Relaxed crystal structures

Ca2Co17 (R-3m), relaxed in r2SCAN:
{"group": "R-3m", "cell": {"a": 8.305, "c": 12.107}, "sites": [["Ca", "6c", 0, 0, 0.3458], ["Co", "6c", 0, 0, 0.095], ["Co", "9d", 0.5, 0, 0.5], ["Co", "18f", 0.2881, 0, 0], ["Co", "18h", 0.1634, 0.8366, 0.177]]}
